Relaxed structures from a DFT study of gaseous HNSi; name: iminosilylene

They can include metastable forms and fragments. An ion may have rearranged or come apart. Learned potentials proposed many of the starting structures.

The neutral form of the molecule with SMILES [Si]=N (1 H, 1 N and 1 Si atoms, singlet), relaxed in ωB97X-D3(BJ):
3
pbc="F F F"
Si 1.359 0.069 0
N -0.181 -0.009 0
H -1.179 -0.059 -0.001

The cation of the molecule with SMILES [Si]=N (1 H, 1 N and 1 Si atoms, charge +1, doublet), relaxed in ωB97X-D3(BJ):
3
pbc="F F F"
Si 1.406 0.251 0.167
N -0.205 -0.037 -0.025
H -1.2 -0.213 -0.142

The anion of the molecule with SMILES [Si]=N (1 H, 1 N and 1 Si atoms, charge -1, doublet), relaxed in ωB97X-D3(BJ):
3
pbc="F F F"
Si 1.284 0.054 -0.176
N -0.245 -0.02 0.404
H -1.039 -0.034 -0.228
